Relaxed surfaces of MgAu5Ba3 (Pmmn)

Miller indices refer to the conventional cell with roughly a = 4.4 Å, b = 4.7 Å, c = 50.8 Å. A slab's termination, or an adsorbate's site, needn't be the most stable one. Unless it was free, the lattice is the bulk crystal's, which may come from another functional.

A (001) slab with Au2Ba2Mg2 beyond the crystal's formula (32 Au, 20 Ba and 8 Mg atoms), relaxed in r2SCAN:
60
Lattice="4.3626 0 0 0 4.7043 0 0 0 98.0875" pbc="T T F"
Ba 3.272 1.176 8.18
Au 1.091 3.528 9.098
Au 1.091 1.176 10.783
Ba 3.272 3.528 11.994
Au 1.091 1.176 13.64
Mg 3.272 1.176 15.25
Mg 1.091 3.528 15.167
Au 3.272 3.528 16.78
Ba 1.091 1.176 18.425
Au 3.272 3.528 19.631
Au 3.272 1.176 21.464
Ba 1.091 3.528 22.196
Ba 3.272 1.176 25.107
Au 1.091 3.528 25.865
Au 1.091 1.176 27.672
Ba 3.272 3.528 28.88
Au 1.091 1.176 30.532
Mg 3.272 1.176 32.142
Mg 1.091 3.528 32.058
Au 3.272 3.528 33.668
Ba 1.091 1.176 35.339
Au 3.272 3.528 36.493
Au 3.272 1.176 38.044
Ba 1.091 3.528 39.44
Au 3.272 1.176 40.813
Au 3.272 3.528 42.276
Ba 1.091 1.176 43.627
Au 3.272 3.528 45.064
Au 3.272 1.176 46.845
Ba 1.091 3.528 47.58
Ba 3.272 1.176 50.507
Au 1.091 3.528 51.243
Au 1.091 1.176 53.024
Ba 3.272 3.528 54.461
Au 1.091 1.176 55.811
Au 1.091 3.528 57.275
Ba 3.272 1.176 58.648
Au 1.091 3.528 60.044
Au 1.091 1.176 61.595
Ba 3.272 3.528 62.748
Au 1.091 1.176 64.419
Mg 1.091 3.528 65.946
Mg 3.272 1.176 66.03
Au 3.272 3.528 67.556
Ba 1.091 1.176 69.208
Au 3.272 3.528 70.416
Au 3.272 1.176 72.223
Ba 1.091 3.528 72.98
Ba 3.272 1.176 75.891
Au 1.091 3.528 76.624
Au 1.091 1.176 78.456
Ba 3.272 3.528 79.663
Au 1.091 1.176 81.308
Mg 1.091 3.528 82.838
Mg 3.272 1.176 82.92
Au 3.272 3.528 84.448
Ba 1.091 1.176 86.093
Au 3.272 3.528 87.304
Au 3.272 1.176 88.989
Ba 1.091 3.528 89.908

A (001) slab with AuBaMg beyond the crystal's formula (36 Au, 22 Ba and 8 Mg atoms), relaxed in r2SCAN:
66
Lattice="4.3626 0 0 0 4.7043 0 0 0 106.4494" pbc="T T F"
Ba 3.272 3.528 8.126
Au 1.091 1.176 9.023
Au 1.091 3.528 10.654
Ba 3.272 1.176 12.086
Au 1.091 3.528 13.445
Au 1.091 1.176 14.994
Ba 3.272 3.528 16.145
Au 1.091 1.176 17.816
Mg 1.091 3.528 19.342
Mg 3.272 1.176 19.424
Au 3.272 3.528 20.95
Ba 1.091 1.176 22.601
Au 3.272 3.528 23.807
Au 3.272 1.176 25.611
Ba 1.091 3.528 26.365
Ba 3.272 1.176 29.277
Au 1.091 3.528 30.029
Au 1.091 1.176 31.839
Ba 3.272 3.528 33.049
Au 1.091 1.176 34.702
Mg 1.091 3.528 36.228
Mg 3.272 1.176 36.312
Au 3.272 3.528 37.839
Ba 1.091 1.176 39.512
Au 3.272 3.528 40.665
Au 3.272 1.176 42.218
Ba 1.091 3.528 43.614
Au 3.272 1.176 44.987
Au 3.272 3.528 46.453
Ba 1.091 1.176 47.803
Au 3.272 3.528 49.241
Au 3.272 1.176 51.022
Ba 1.091 3.528 51.759
Ba 3.272 1.176 54.69
Au 1.091 3.528 55.427
Au 1.091 1.176 57.208
Ba 3.272 3.528 58.646
Au 1.091 1.176 59.997
Au 1.091 3.528 61.462
Ba 3.272 1.176 62.835
Au 1.091 3.528 64.231
Au 1.091 1.176 65.785
Ba 3.272 3.528 66.938
Au 1.091 1.176 68.61
Mg 1.091 3.528 70.137
Mg 3.272 1.176 70.221
Au 3.272 3.528 71.748
Ba 1.091 1.176 73.4
Au 3.272 3.528 74.61
Au 3.272 1.176 76.421
Ba 1.091 3.528 77.172
Ba 3.272 1.176 80.084
Au 1.091 3.528 80.838
Au 1.091 1.176 82.642
Ba 3.272 3.528 83.848
Au 1.091 1.176 85.5
Mg 1.091 3.528 87.025
Mg 3.272 1.176 87.108
Au 3.272 3.528 88.634
Ba 1.091 1.176 90.304
Au 3.272 3.528 91.456
Au 3.272 1.176 93.005
Ba 1.091 3.528 94.364
Au 3.272 1.176 95.795
Au 3.272 3.528 97.427
Ba 1.091 1.176 98.323

A (001) slab (20 Au, 12 Ba and 4 Mg atoms), relaxed in r2SCAN:
36
Lattice="4.3626 0 0 0 4.7043 0 0 0 63.6424" pbc="T T F"
Ba 3.272 1.176 7.866
Au 1.091 3.528 8.788
Au 1.091 1.176 10.459
Ba 3.272 3.528 11.678
Au 1.091 1.176 13.323
Mg 1.091 3.528 14.849
Mg 3.272 1.176 14.931
Au 3.272 3.528 16.456
Ba 1.091 1.176 18.123
Au 3.272 3.528 19.28
Au 3.272 1.176 20.828
Ba 1.091 3.528 22.223
Au 3.272 1.176 23.595
Au 3.272 3.528 25.058
Ba 1.091 1.176 26.41
Au 3.272 3.528 27.845
Au 3.272 1.176 29.624
Ba 1.091 3.528 30.359
Ba 3.272 1.176 33.283
Au 1.091 3.528 34.018
Au 1.091 1.176 35.798
Ba 3.272 3.528 37.232
Au 1.091 1.176 38.585
Au 1.091 3.528 40.047
Ba 3.272 1.176 41.419
Au 1.091 3.528 42.815
Au 1.091 1.176 44.363
Ba 3.272 3.528 45.52
Au 1.091 1.176 47.187
Mg 1.091 3.528 48.712
Mg 3.272 1.176 48.794
Au 3.272 3.528 50.319
Ba 1.091 1.176 51.965
Au 3.272 3.528 53.184
Au 3.272 1.176 54.855
Ba 1.091 3.528 55.776

A (001) slab with Au12Ba8 beyond the crystal's formula (32 Au, 20 Ba and 4 Mg atoms), relaxed in r2SCAN:
56
Lattice="4.3626 0 0 0 4.7043 0 0 0 93.9262" pbc="T T F"
Ba 1.091 1.176 8.02
Au 3.272 3.528 8.921
Au 3.272 1.176 10.56
Ba 1.091 3.528 12.001
Au 3.272 1.176 13.341
Au 3.272 3.528 14.817
Ba 1.091 1.176 16.162
Au 3.272 3.528 17.6
Au 3.272 1.176 19.385
Ba 1.091 3.528 20.114
Ba 3.272 1.176 23.04
Au 1.091 3.528 23.779
Au 1.091 1.176 25.557
Ba 3.272 3.528 26.995
Au 1.091 1.176 28.344
Au 1.091 3.528 29.808
Ba 3.272 1.176 31.182
Au 1.091 3.528 32.577
Au 1.091 1.176 34.129
Ba 3.272 3.528 35.281
Au 1.091 1.176 36.952
Mg 1.091 3.528 38.479
Mg 3.272 1.176 38.563
Au 3.272 3.528 40.089
Ba 1.091 1.176 41.74
Au 3.272 3.528 42.948
Au 3.272 1.176 44.758
Ba 1.091 3.528 45.51
Ba 3.272 1.176 48.416
Au 1.091 3.528 49.168
Au 1.091 1.176 50.978
Ba 3.272 3.528 52.186
Au 1.091 1.176 53.837
Mg 3.272 1.176 55.448
Mg 1.091 3.528 55.363
Au 3.272 3.528 56.974
Ba 1.091 1.176 58.645
Au 3.272 3.528 59.797
Au 3.272 1.176 61.349
Ba 1.091 3.528 62.744
Au 3.272 1.176 64.118
Au 3.272 3.528 65.582
Ba 1.091 1.176 66.932
Au 3.272 3.528 68.369
Au 3.272 1.176 70.147
Ba 1.091 3.528 70.886
Ba 3.272 1.176 73.812
Au 1.091 3.528 74.541
Au 1.091 1.176 76.327
Ba 3.272 3.528 77.764
Au 1.091 1.176 79.109
Au 1.091 3.528 80.585
Ba 3.272 1.176 81.925
Au 1.091 3.528 83.366
Au 1.091 1.176 85.005
Ba 3.272 3.528 85.906

A (001) slab with Au8Ba6 beyond the crystal's formula (28 Au, 18 Ba and 4 Mg atoms), relaxed in r2SCAN:
50
Lattice="4.3626 0 0 0 4.7043 0 0 0 85.725" pbc="T T F"
Ba 1.091 3.528 8.2
Au 3.272 1.176 9.096
Au 3.272 3.528 10.73
Ba 1.091 1.176 12.135
Au 3.272 3.528 13.526
Au 3.272 1.176 15.287
Ba 1.091 3.528 16.041
Ba 3.272 1.176 18.952
Au 1.091 3.528 19.687
Au 1.091 1.176 21.462
Ba 3.272 3.528 22.894
Au 1.091 1.176 24.248
Au 1.091 3.528 25.71
Ba 3.272 1.176 27.083
Au 1.091 3.528 28.478
Au 1.091 1.176 30.029
Ba 3.272 3.528 31.183
Au 1.091 1.176 32.853
Mg 1.091 3.528 34.379
Mg 3.272 1.176 34.463
Au 3.272 3.528 35.989
Ba 1.091 1.176 37.64
Au 3.272 3.528 38.848
Au 3.272 1.176 40.658
Ba 1.091 3.528 41.409
Ba 3.272 1.176 44.316
Au 1.091 3.528 45.067
Au 1.091 1.176 46.877
Ba 3.272 3.528 48.085
Au 1.091 1.176 49.736
Mg 3.272 1.176 51.346
Mg 1.091 3.528 51.262
Au 3.272 3.528 52.872
Ba 1.091 1.176 54.542
Au 3.272 3.528 55.696
Au 3.272 1.176 57.247
Ba 1.091 3.528 58.642
Au 3.272 1.176 60.015
Au 3.272 3.528 61.477
Ba 1.091 1.176 62.831
Au 3.272 3.528 64.263
Au 3.272 1.176 66.038
Ba 1.091 3.528 66.773
Ba 3.272 1.176 69.684
Au 1.091 3.528 70.438
Au 1.091 1.176 72.199
Ba 3.272 3.528 73.59
Au 1.091 1.176 74.995
Au 1.091 3.528 76.629
Ba 3.272 1.176 77.525

A (001) slab with Au4Ba4 beyond the crystal's formula (24 Au, 16 Ba and 4 Mg atoms), relaxed in r2SCAN:
44
Lattice="4.3626 0 0 0 4.7043 0 0 0 77.3631" pbc="T T F"
Ba 1.091 1.176 8.271
Au 3.272 3.528 9.245
Au 3.272 1.176 11.036
Ba 1.091 3.528 11.872
Ba 3.272 1.176 14.772
Au 1.091 3.528 15.492
Au 1.091 1.176 17.27
Ba 3.272 3.528 18.702
Au 1.091 1.176 20.061
Au 1.091 3.528 21.522
Ba 3.272 1.176 22.892
Au 1.091 3.528 24.289
Au 1.091 1.176 25.841
Ba 3.272 3.528 26.995
Au 1.091 1.176 28.666
Mg 1.091 3.528 30.193
Mg 3.272 1.176 30.277
Au 3.272 3.528 31.803
Ba 1.091 1.176 33.455
Au 3.272 3.528 34.664
Au 3.272 1.176 36.475
Ba 1.091 3.528 37.227
Ba 3.272 1.176 40.137
Au 1.091 3.528 40.888
Au 1.091 1.176 42.699
Ba 3.272 3.528 43.908
Au 1.091 1.176 45.56
Mg 1.091 3.528 47.086
Mg 3.272 1.176 47.17
Au 3.272 3.528 48.697
Ba 1.091 1.176 50.369
Au 3.272 3.528 51.522
Au 3.272 1.176 53.074
Ba 1.091 3.528 54.471
Au 3.272 1.176 55.841
Au 3.272 3.528 57.302
Ba 1.091 1.176 58.661
Au 3.272 3.528 60.093
Au 3.272 1.176 61.871
Ba 1.091 3.528 62.591
Ba 3.272 1.176 65.491
Au 1.091 3.528 66.327
Au 1.091 1.176 68.118
Ba 3.272 3.528 69.092
